Relaxed structures from a DFT study of a neutral Al atom on Si's site in H-covered Si(001)-2×1, strained by +3.0% in its plane

They can include metastable forms and reference structures, such as a clean host or a free molecule. Learned potentials proposed many of the starting structures, and made any amorphous part.

A slab (AlH48Si223, net moment 0.8 μB), relaxed in r2SCAN+rVV10 with the first 64 atoms held:
272
Lattice="15.836 0 0 0 15.836 0 0 0 32.5" pbc="T T F"
H 1.154 1.98 6
H 2.805 1.98 6
H 5.113 1.98 6
H 6.764 1.98 6
H 9.072 1.98 6
H 10.723 1.98 6
H 13.031 1.98 6
H 14.682 1.98 6
H 1.154 5.939 6
H 2.805 5.939 6
H 5.113 5.939 6
H 6.764 5.939 6
H 9.072 5.939 6
H 10.723 5.939 6
H 13.031 5.939 6
H 14.682 5.939 6
H 1.154 9.898 6
H 2.805 9.898 6
H 5.113 9.898 6
H 6.764 9.898 6
H 9.072 9.898 6
H 10.723 9.898 6
H 13.031 9.898 6
H 14.682 9.898 6
H 1.154 13.857 6
H 2.805 13.857 6
H 5.113 13.857 6
H 6.764 13.857 6
H 9.072 13.857 6
H 10.723 13.857 6
H 13.031 13.857 6
H 14.682 13.857 6
Si 0 1.98 6.942
Si 3.959 1.98 6.942
Si 7.918 1.98 6.942
Si 11.877 1.98 6.942
Si 0 5.939 6.942
Si 3.959 5.939 6.942
Si 7.918 5.939 6.942
Si 11.877 5.939 6.942
Si 0 9.898 6.942
Si 3.959 9.898 6.942
Si 7.918 9.898 6.942
Si 11.877 9.898 6.942
Si 0 13.857 6.942
Si 3.959 13.857 6.942
Si 7.918 13.857 6.942
Si 11.877 13.857 6.942
Si 0 0 8.273
Si 3.959 0 8.273
Si 7.918 0 8.273
Si 11.877 0 8.273
Si 0 3.959 8.273
Si 3.959 3.959 8.273
Si 7.918 3.959 8.273
Si 11.877 3.959 8.273
Si 0 7.918 8.273
Si 3.959 7.918 8.273
Si 7.918 7.918 8.273
Si 11.877 7.918 8.273
Si 0 11.877 8.273
Si 3.959 11.877 8.273
Si 7.918 11.877 8.273
Si 11.877 11.877 8.273
Si 5.939 0.001 9.605
Si 9.897 0.001 9.599
Si 1.98 3.959 9.598
Si 5.938 3.96 9.606
Si 9.897 3.96 9.599
Si 13.857 3.959 9.604
Si 1.98 7.918 9.598
Si 5.939 7.917 9.606
Si 9.898 7.917 9.599
Si 13.857 7.918 9.604
Si 1.979 11.879 9.595
Si 5.939 11.876 9.605
Si 9.897 11.876 9.599
Si 13.858 11.879 9.601
Si 1.979 15.834 9.595
Si 13.858 15.834 9.601
Si 1.977 1.977 10.918
Si 5.94 1.98 10.937
Si 9.897 1.98 10.925
Si 13.86 1.976 10.929
Si 1.98 5.938 10.925
Si 5.94 5.938 10.938
Si 9.896 5.939 10.926
Si 13.856 5.938 10.935
Si 1.976 9.901 10.918
Si 5.939 9.897 10.937
Si 9.896 9.897 10.925
Si 13.859 9.901 10.929
Si 1.978 13.857 10.923
Si 5.938 13.856 10.935
Si 9.896 13.857 10.924
Si 13.856 13.857 10.934
Si 3.947 1.974 12.25
Si 11.876 1.974 12.248
Si 3.947 9.904 12.25
Si 11.876 9.903 12.248
Si 0.007 1.977 12.255
Si 7.925 1.984 12.263
Si 0.007 5.938 12.258
Si 3.954 5.939 12.261
Si 7.925 5.938 12.264
Si 11.87 5.939 12.259
Si 0.007 9.899 12.254
Si 7.925 9.892 12.263
Si 0.006 13.856 12.256
Si 3.951 13.857 12.256
Si 7.924 13.856 12.259
Si 11.869 13.856 12.256
Si 0.009 -0.001 13.584
Si 3.947 0 13.584
Si 7.927 0.001 13.587
Si 11.866 0 13.583
Si 3.943 3.949 13.577
Si 11.872 3.948 13.575
Si 0.01 3.956 13.584
Si 7.929 3.963 13.598
Si 0.01 7.92 13.583
Si 3.942 7.929 13.577
Si 7.929 7.913 13.598
Si 11.872 7.929 13.574
Si 0.008 11.877 13.584
Si 3.947 11.878 13.584
Si 7.927 11.875 13.587
Si 11.865 11.878 13.583
Si 1.978 0 14.935
Si 5.936 0.001 14.891
Si 9.897 0.002 14.937
Si 13.855 -0.001 14.888
Si 1.978 3.958 14.936
Si 5.925 3.959 14.887
Si 9.916 3.962 14.931
Si 13.857 3.958 14.887
Si 1.978 7.918 14.935
Si 5.925 7.918 14.886
Si 9.916 7.914 14.931
Si 13.857 7.919 14.887
Si 1.977 11.877 14.935
Si 5.936 11.876 14.891
Si 9.897 11.874 14.937
Si 13.855 11.877 14.888
Si 5.938 1.98 16.209
Si 13.855 1.978 16.206
Si 5.872 5.939 16.183
Si 13.874 5.938 16.207
Si 5.937 9.897 16.209
Si 13.854 9.898 16.206
Si 5.936 13.857 16.207
Si 13.854 13.856 16.206
Si 1.977 1.978 16.274
Si 9.893 1.982 16.274
Si 1.963 5.938 16.277
Si 9.959 5.938 16.255
Si 1.977 9.898 16.273
Si 9.893 9.895 16.274
Si 1.978 13.856 16.274
Si 9.895 13.856 16.272
Si 3.993 1.979 17.568
Si 7.88 1.953 17.581
Si 11.91 1.978 17.566
Si 15.797 1.979 17.566
Si 3.969 5.938 17.556
Al 7.886 5.938 17.57
Si 11.939 5.937 17.551
Si 15.8 5.938 17.567
Si 3.992 9.897 17.568
Si 7.879 9.924 17.581
Si 11.91 9.897 17.565
Si 15.797 9.898 17.566
Si 3.993 13.856 17.568
Si 7.88 13.856 17.569
Si 11.911 13.855 17.566
Si 15.797 13.856 17.567
Si 4.005 -0.001 18.896
Si 11.924 -0.001 18.893
Si 15.783 0 18.896
Si 7.851 3.894 18.916
Si 4.007 3.959 18.895
Si 11.919 3.96 18.891
Si 15.782 3.957 18.896
Si 4.006 7.917 18.895
Si 11.919 7.916 18.89
Si 15.782 7.919 18.896
Si 7.85 7.984 18.916
Si 4.005 11.877 18.896
Si 7.863 11.894 18.895
Si 11.923 11.876 18.893
Si 15.782 11.877 18.895
Si 7.864 15.819 18.895
Si 1.976 -0.001 20.112
Si 9.895 -0.002 20.112
Si 9.888 3.942 20.11
Si 1.977 3.955 20.109
Si 1.977 7.921 20.11
Si 9.887 7.933 20.109
Si 1.975 11.877 20.112
Si 9.895 11.877 20.111
Si 13.852 -0.001 20.33
Si 5.933 3.937 20.34
Si 13.849 3.956 20.326
Si 5.933 7.939 20.34
Si 13.848 7.92 20.326
Si 5.933 11.878 20.335
Si 13.851 11.876 20.329
Si 5.933 15.834 20.335
Si 1.976 1.977 21.398
Si 9.908 1.973 21.404
Si 1.976 5.938 21.39
Si 9.886 5.938 21.376
Si 1.976 9.899 21.398
Si 9.906 9.902 21.403
Si 1.972 13.856 21.397
Si 9.896 13.855 21.396
Si 5.923 1.971 21.719
Si 13.852 1.978 21.704
Si 5.936 5.938 21.691
Si 13.849 5.938 21.696
Si 5.922 9.905 21.719
Si 13.852 9.898 21.703
Si 5.93 13.856 21.709
Si 13.849 13.855 21.701
Si 0.128 1.978 22.885
Si 3.815 1.969 22.901
Si 8.049 1.976 22.885
Si 11.748 1.971 22.899
Si 0.126 5.938 22.879
Si 3.824 5.937 22.88
Si 8.047 5.937 22.876
Si 11.733 5.937 22.871
Si 0.127 9.898 22.885
Si 3.814 9.905 22.901
Si 8.048 9.899 22.884
Si 11.747 9.903 22.898
Si 0.122 13.856 22.884
Si 3.815 13.855 22.894
Si 8.048 13.856 22.887
Si 11.74 13.855 22.888
Si 8.687 -0.001 24.064
Si 0.762 3.96 24.058
Si 3.181 3.96 24.061
Si 8.685 3.959 24.055
Si 11.103 3.96 24.056
Si 0.762 7.916 24.058
Si 3.181 7.915 24.06
Si 8.685 7.916 24.055
Si 11.103 7.914 24.056
Si 0.752 11.879 24.065
Si 3.169 11.881 24.074
Si 8.687 11.876 24.064
Si 11.107 11.88 24.072
Si 0.752 15.833 24.065
Si 3.169 15.83 24.074
Si 11.107 15.83 24.072
H 0.263 3.961 25.466
H 3.673 3.966 25.471
H 8.191 3.962 25.465
H 11.6 3.972 25.465
H 0.263 7.914 25.466
H 3.673 7.91 25.471
H 8.191 7.912 25.465
H 11.6 7.903 25.465
H 0.246 11.88 25.471
H 3.663 11.887 25.484
H 8.188 11.879 25.472
H 11.599 11.893 25.482
H 0.245 15.831 25.47
H 3.662 15.825 25.484
H 8.188 15.83 25.472
H 11.599 15.816 25.483

A slab (AlH48Si223, net moment 0.8 μB), relaxed in r2SCAN+rVV10 with the first 64 atoms held:
272
Lattice="15.836 0 0 0 15.836 0 0 0 32.5" pbc="T T F"
H 1.154 1.98 6
H 2.805 1.98 6
H 5.113 1.98 6
H 6.764 1.98 6
H 9.072 1.98 6
H 10.723 1.98 6
H 13.031 1.98 6
H 14.682 1.98 6
H 1.154 5.939 6
H 2.805 5.939 6
H 5.113 5.939 6
H 6.764 5.939 6
H 9.072 5.939 6
H 10.723 5.939 6
H 13.031 5.939 6
H 14.682 5.939 6
H 1.154 9.898 6
H 2.805 9.898 6
H 5.113 9.898 6
H 6.764 9.898 6
H 9.072 9.898 6
H 10.723 9.898 6
H 13.031 9.898 6
H 14.682 9.898 6
H 1.154 13.857 6
H 2.805 13.857 6
H 5.113 13.857 6
H 6.764 13.857 6
H 9.072 13.857 6
H 10.723 13.857 6
H 13.031 13.857 6
H 14.682 13.857 6
Si 0 1.98 6.942
Si 3.959 1.98 6.942
Si 7.918 1.98 6.942
Si 11.877 1.98 6.942
Si 0 5.939 6.942
Si 3.959 5.939 6.942
Si 7.918 5.939 6.942
Si 11.877 5.939 6.942
Si 0 9.898 6.942
Si 3.959 9.898 6.942
Si 7.918 9.898 6.942
Si 11.877 9.898 6.942
Si 0 13.857 6.942
Si 3.959 13.857 6.942
Si 7.918 13.857 6.942
Si 11.877 13.857 6.942
Si 0 0 8.273
Si 3.959 0 8.273
Si 7.918 0 8.273
Si 11.877 0 8.273
Si 0 3.959 8.273
Si 3.959 3.959 8.273
Si 7.918 3.959 8.273
Si 11.877 3.959 8.273
Si 0 7.918 8.273
Si 3.959 7.918 8.273
Si 7.918 7.918 8.273
Si 11.877 7.918 8.273
Si 0 11.877 8.273
Si 3.959 11.877 8.273
Si 7.918 11.877 8.273
Si 11.877 11.877 8.273
Si 1.98 0 9.598
Si 5.938 0.001 9.604
Si 9.899 0 9.598
Si 13.857 0 9.604
Si 1.98 3.96 9.598
Si 5.932 3.956 9.599
Si 9.904 3.955 9.592
Si 13.856 3.96 9.604
Si 1.98 7.918 9.599
Si 5.941 7.918 9.611
Si 9.895 7.918 9.605
Si 13.856 7.918 9.605
Si 1.98 11.876 9.598
Si 5.932 11.881 9.598
Si 9.903 11.88 9.593
Si 13.856 11.876 9.604
Si 1.98 1.98 10.923
Si 5.939 1.979 10.935
Si 9.898 1.979 10.924
Si 13.857 1.979 10.934
Si 1.981 5.938 10.925
Si 5.942 5.925 10.931
Si 9.894 5.925 10.92
Si 13.855 5.938 10.937
Si 1.981 9.898 10.925
Si 5.942 9.912 10.931
Si 9.894 9.91 10.921
Si 13.854 9.897 10.937
Si 1.98 13.856 10.923
Si 5.939 13.857 10.935
Si 9.898 13.857 10.924
Si 13.857 13.856 10.934
Si 7.924 5.878 12.239
Si 7.923 9.957 12.239
Si 0.008 1.98 12.256
Si 3.952 1.98 12.257
Si 7.925 1.963 12.261
Si 11.871 1.98 12.257
Si 0.007 5.939 12.256
Si 3.955 5.941 12.258
Si 11.867 5.942 12.259
Si 0.007 9.896 12.256
Si 3.955 9.896 12.258
Si 11.867 9.895 12.259
Si 0.007 13.856 12.256
Si 3.952 13.857 12.257
Si 7.925 13.873 12.261
Si 11.871 13.856 12.257
Si 0.011 0 13.584
Si 3.95 0.001 13.584
Si 7.929 0 13.585
Si 11.868 0 13.584
Si 7.93 3.935 13.572
Si 0.011 3.959 13.585
Si 3.95 3.961 13.584
Si 11.868 3.96 13.584
Si 0.01 7.918 13.587
Si 3.921 7.919 13.599
Al 7.934 7.918 13.591
Si 11.892 7.918 13.601
Si 0.011 11.876 13.585
Si 3.95 11.877 13.584
Si 7.93 11.901 13.572
Si 11.868 11.876 13.584
Si 1.98 0 14.935
Si 5.939 0 14.891
Si 9.9 0 14.937
Si 13.858 0 14.889
Si 1.98 3.959 14.935
Si 5.941 3.961 14.887
Si 9.898 3.961 14.934
Si 13.858 3.959 14.889
Si 1.962 7.918 14.935
Si 5.874 7.918 14.908
Si 13.873 7.918 14.888
Si 1.98 11.878 14.935
Si 5.941 11.875 14.887
Si 9.898 11.874 14.934
Si 13.857 11.878 14.889
Si 9.963 7.918 14.963
Si 5.938 1.982 16.205
Si 13.858 1.979 16.206
Si 5.925 5.94 16.209
Si 13.859 5.937 16.208
Si 5.925 9.896 16.209
Si 13.859 9.899 16.208
Si 5.938 13.855 16.205
Si 13.858 13.856 16.207
Si 1.98 1.98 16.273
Si 9.901 1.981 16.271
Si 1.98 5.937 16.275
Si 9.919 5.939 16.28
Si 1.98 9.899 16.275
Si 9.919 9.897 16.28
Si 1.98 13.857 16.273
Si 9.901 13.854 16.271
Si 3.995 1.979 17.568
Si 7.884 1.981 17.564
Si 11.916 1.979 17.569
Si 15.801 1.979 17.568
Si 3.991 5.927 17.576
Si 7.885 5.942 17.553
Si 11.923 5.926 17.579
Si 15.802 5.935 17.569
Si 3.991 9.909 17.576
Si 7.885 9.894 17.553
Si 11.923 9.91 17.579
Si 15.801 9.901 17.569
Si 3.995 13.857 17.568
Si 7.884 13.855 17.564
Si 11.916 13.857 17.569
Si 15.801 13.858 17.568
Si 4.009 0 18.896
Si 7.87 0 18.891
Si 11.93 0 18.897
Si 15.787 0 18.897
Si 4.005 3.952 18.904
Si 7.87 3.964 18.888
Si 11.937 3.951 18.905
Si 15.787 3.956 18.899
Si 4.011 7.918 18.891
Si 7.871 7.918 18.886
Si 11.93 7.918 18.893
Si 15.788 7.918 18.894
Si 4.005 11.884 18.903
Si 7.871 11.873 18.887
Si 11.937 11.884 18.905
Si 15.787 11.88 18.899
Si 1.98 0 20.113
Si 9.899 0 20.109
Si 1.977 3.954 20.118
Si 9.899 3.959 20.108
Si 1.982 7.918 20.11
Si 9.899 7.918 20.106
Si 1.977 11.882 20.118
Si 9.899 11.877 20.108
Si 5.941 0 20.329
Si 13.859 0 20.335
Si 5.942 3.959 20.328
Si 13.863 3.953 20.34
Si 5.942 7.918 20.325
Si 13.858 7.918 20.331
Si 5.942 11.877 20.328
Si 13.862 11.883 20.34
Si 1.979 1.976 21.402
Si 9.898 1.98 21.394
Si 1.981 5.938 21.395
Si 9.899 5.939 21.391
Si 1.981 9.897 21.395
Si 9.9 9.897 21.391
Si 1.979 13.86 21.402
Si 9.898 13.857 21.394
Si 5.942 1.98 21.702
Si 13.861 1.976 21.712
Si 5.941 5.939 21.699
Si 13.859 5.938 21.705
Si 5.941 9.897 21.699
Si 13.86 9.898 21.705
Si 5.942 13.856 21.701
Si 13.861 13.86 21.713
Si 0.136 1.976 22.898
Si 3.83 1.978 22.888
Si 8.053 1.979 22.886
Si 11.744 1.979 22.887
Si 0.136 5.939 22.889
Si 3.83 5.938 22.884
Si 8.053 5.938 22.883
Si 11.745 5.939 22.885
Si 0.136 9.897 22.889
Si 3.83 9.897 22.884
Si 8.053 9.897 22.883
Si 11.745 9.897 22.885
Si 0.136 13.86 22.898
Si 3.83 13.856 22.887
Si 8.053 13.857 22.886
Si 11.744 13.857 22.887
Si 0.778 0 24.076
Si 3.197 -0.001 24.067
Si 8.688 0 24.063
Si 11.106 0 24.064
Si 0.775 3.96 24.065
Si 3.194 3.959 24.062
Si 8.689 3.96 24.061
Si 11.107 3.959 24.061
Si 0.775 7.918 24.064
Si 3.193 7.917 24.061
Si 8.689 7.918 24.06
Si 11.108 7.918 24.06
Si 0.775 11.876 24.065
Si 3.194 11.876 24.062
Si 8.689 11.876 24.06
Si 11.108 11.876 24.061
H 0.286 0 25.486
H 3.699 0 25.474
H 8.19 0 25.472
H 11.602 0 25.473
H 0.281 3.962 25.475
H 3.691 3.96 25.471
H 8.193 3.959 25.47
H 11.603 3.96 25.471
H 0.28 7.918 25.474
H 3.691 7.917 25.47
H 8.193 7.917 25.469
H 11.603 7.918 25.47
H 0.281 11.873 25.475
H 3.691 11.875 25.471
H 8.193 11.876 25.47
H 11.603 11.876 25.47

A slab (AlH47Si223), relaxed in r2SCAN+rVV10 with the first 64 atoms held:
271
Lattice="15.836 0 0 0 15.836 0 0 0 32.5" pbc="T T F"
H 1.154 1.98 6
H 2.805 1.98 6
H 5.113 1.98 6
H 6.764 1.98 6
H 9.072 1.98 6
H 10.723 1.98 6
H 13.031 1.98 6
H 14.682 1.98 6
H 1.154 5.939 6
H 2.805 5.939 6
H 5.113 5.939 6
H 6.764 5.939 6
H 9.072 5.939 6
H 10.723 5.939 6
H 13.031 5.939 6
H 14.682 5.939 6
H 1.154 9.898 6
H 2.805 9.898 6
H 5.113 9.898 6
H 6.764 9.898 6
H 9.072 9.898 6
H 10.723 9.898 6
H 13.031 9.898 6
H 14.682 9.898 6
H 1.154 13.857 6
H 2.805 13.857 6
H 5.113 13.857 6
H 6.764 13.857 6
H 9.072 13.857 6
H 10.723 13.857 6
H 13.031 13.857 6
H 14.682 13.857 6
Si 0 1.98 6.942
Si 3.959 1.98 6.942
Si 7.918 1.98 6.942
Si 11.877 1.98 6.942
Si 0 5.939 6.942
Si 3.959 5.939 6.942
Si 7.918 5.939 6.942
Si 11.877 5.939 6.942
Si 0 9.898 6.942
Si 3.959 9.898 6.942
Si 7.918 9.898 6.942
Si 11.877 9.898 6.942
Si 0 13.857 6.942
Si 3.959 13.857 6.942
Si 7.918 13.857 6.942
Si 11.877 13.857 6.942
Si 0 0 8.273
Si 3.959 0 8.273
Si 7.918 0 8.273
Si 11.877 0 8.273
Si 0 3.959 8.273
Si 3.959 3.959 8.273
Si 7.918 3.959 8.273
Si 11.877 3.959 8.273
Si 0 7.918 8.273
Si 3.959 7.918 8.273
Si 7.918 7.918 8.273
Si 11.877 7.918 8.273
Si 0 11.877 8.273
Si 3.959 11.877 8.273
Si 7.918 11.877 8.273
Si 11.877 11.877 8.273
Si 1.98 0 9.598
Si 5.939 0 9.604
Si 9.898 0 9.598
Si 13.856 0 9.604
Si 1.98 3.959 9.598
Si 5.939 3.959 9.604
Si 9.898 3.959 9.597
Si 13.856 3.959 9.604
Si 1.98 7.918 9.597
Si 5.939 7.918 9.604
Si 9.898 7.918 9.597
Si 13.856 7.918 9.604
Si 1.98 11.877 9.598
Si 5.939 11.877 9.604
Si 9.898 11.877 9.597
Si 13.856 11.877 9.604
Si 1.979 1.98 10.924
Si 5.939 1.98 10.934
Si 9.898 1.98 10.922
Si 13.856 1.98 10.934
Si 1.98 5.939 10.923
Si 5.939 5.939 10.934
Si 9.897 5.939 10.922
Si 13.856 5.939 10.934
Si 1.979 9.897 10.923
Si 5.939 9.897 10.934
Si 9.897 9.897 10.922
Si 13.856 9.897 10.934
Si 1.979 13.856 10.924
Si 5.939 13.856 10.934
Si 9.898 13.856 10.922
Si 13.856 13.856 10.934
Si 0.005 1.981 12.257
Si 3.954 1.98 12.257
Si 7.926 1.98 12.257
Si 11.869 1.98 12.257
Si 0.006 5.939 12.256
Si 3.953 5.939 12.256
Si 7.926 5.939 12.256
Si 11.869 5.939 12.256
Si 0.006 9.897 12.256
Si 3.953 9.897 12.256
Si 7.926 9.897 12.256
Si 11.869 9.897 12.257
Si 0.005 13.855 12.257
Si 3.954 13.856 12.257
Si 7.926 13.856 12.257
Si 11.869 13.856 12.257
Si 0.006 0 13.582
Si 3.952 0 13.583
Si 7.929 0 13.584
Si 11.866 0 13.584
Si 0.009 3.961 13.586
Si 3.95 3.961 13.585
Si 7.929 3.96 13.585
Si 11.866 3.961 13.585
Si 0.009 7.918 13.585
Si 3.95 7.918 13.585
Si 7.929 7.918 13.585
Si 11.866 7.918 13.586
Si 0.009 11.874 13.586
Si 3.95 11.876 13.585
Si 7.929 11.876 13.585
Si 11.866 11.876 13.585
Si 1.978 0 14.926
Si 5.942 0 14.89
Si 9.898 0 14.936
Si 13.853 0 14.89
Si 1.98 3.961 14.934
Si 5.94 3.961 14.891
Si 9.898 3.961 14.938
Si 13.855 3.962 14.891
Si 1.98 7.918 14.934
Si 5.94 7.918 14.891
Si 9.897 7.918 14.938
Si 13.855 7.918 14.891
Si 1.98 11.876 14.934
Si 5.94 11.875 14.891
Si 9.897 11.875 14.938
Si 13.854 11.874 14.891
Si 5.942 1.981 16.208
Si 13.854 1.982 16.206
Si 5.941 5.94 16.211
Si 13.853 5.941 16.213
Si 5.941 9.896 16.211
Si 13.853 9.895 16.213
Si 5.942 13.855 16.208
Si 13.854 13.854 16.207
Si 1.979 1.976 16.264
Si 9.898 1.98 16.274
Si 1.981 5.94 16.274
Si 9.897 5.94 16.279
Si 1.98 9.896 16.274
Si 9.897 9.896 16.279
Si 1.979 13.86 16.265
Si 9.898 13.856 16.274
Si 3.992 1.975 17.558
Si 7.886 1.983 17.572
Si 11.912 1.984 17.57
Si 15.802 1.977 17.561
Si 3.996 5.939 17.57
Si 7.883 5.942 17.577
Si 11.91 5.944 17.579
Si 15.8 5.939 17.568
Si 3.996 9.896 17.57
Si 7.883 9.895 17.577
Si 11.91 9.892 17.579
Si 15.8 9.897 17.568
Si 3.992 13.861 17.558
Si 7.886 13.853 17.572
Si 11.912 13.852 17.57
Si 15.802 13.859 17.561
Si 4.009 0 18.891
Si 7.87 0 18.896
Si 11.932 0 18.891
Si 15.789 0 18.891
Si 4.003 3.951 18.884
Si 7.871 3.962 18.905
Si 11.924 3.963 18.904
Si 15.789 3.954 18.888
Si 4.013 7.918 18.904
Si 7.87 7.918 18.914
Si 11.917 7.918 18.921
Si 15.785 7.918 18.897
Si 4.003 11.885 18.884
Si 7.871 11.874 18.905
Si 11.924 11.873 18.904
Si 15.789 11.882 18.888
Si 1.981 0 20.109
Si 9.904 0 20.104
Si 1.979 3.956 20.107
Si 9.898 3.973 20.133
Si 1.979 7.918 20.113
Si 1.979 11.88 20.107
Si 9.898 11.864 20.133
Si 9.887 7.918 20.154
Si 5.938 0 20.328
Si 13.861 0 20.326
Si 5.926 3.947 20.317
Si 13.865 3.953 20.323
Si 5.942 7.918 20.348
Si 13.86 7.918 20.34
Si 5.926 11.889 20.318
Si 13.865 11.883 20.323
Si 1.982 1.978 21.394
Si 9.904 1.976 21.393
Si 1.978 5.935 21.392
Si 1.978 9.901 21.392
Si 1.982 13.858 21.394
Si 9.905 13.86 21.393
Si 9.889 5.943 21.456
Si 9.889 9.893 21.456
Si 5.939 1.976 21.702
Si 13.863 1.977 21.699
Si 5.921 5.911 21.693
Si 13.87 5.924 21.697
Si 5.922 9.925 21.693
Si 13.87 9.912 21.697
Si 5.939 13.86 21.702
Si 13.863 13.859 21.699
Si 0.136 1.978 22.886
Si 3.827 1.977 22.887
Si 8.057 1.954 22.88
Si 11.753 1.975 22.882
Si 7.982 5.839 22.931
Si 0.137 5.934 22.886
Si 3.82 5.931 22.883
Si 11.784 5.937 22.91
Si 0.137 9.902 22.885
Si 3.821 9.904 22.883
Si 11.783 9.899 22.91
Si 7.982 9.997 22.931
Si 0.136 13.858 22.886
Si 3.827 13.858 22.887
Si 8.057 13.882 22.88
Si 11.753 13.86 22.882
Al 8.836 7.918 23.84
Si 0.772 0 24.064
Si 3.19 0 24.064
Si 8.697 0 24.062
Si 11.116 0 24.064
Si 8.703 3.897 24.071
Si 11.123 3.949 24.068
Si 0.77 3.956 24.064
Si 3.188 3.955 24.064
Si 0.772 7.918 24.056
Si 3.192 7.918 24.054
Si 11.3 7.918 24.139
Si 0.77 11.88 24.064
Si 3.187 11.88 24.064
Si 8.703 11.939 24.072
Si 11.123 11.887 24.068
H 0.275 0 25.472
H 3.686 0 25.473
H 8.196 -0.001 25.47
H 11.613 0 25.472
H 8.215 3.884 25.483
H 11.609 3.928 25.481
H 0.272 3.955 25.472
H 3.686 3.957 25.473
H 0.281 7.918 25.467
H 3.685 7.918 25.464
H 11.881 7.919 25.513
H 0.271 11.881 25.473
H 3.685 11.878 25.473
H 11.609 11.908 25.481
H 8.215 11.952 25.483
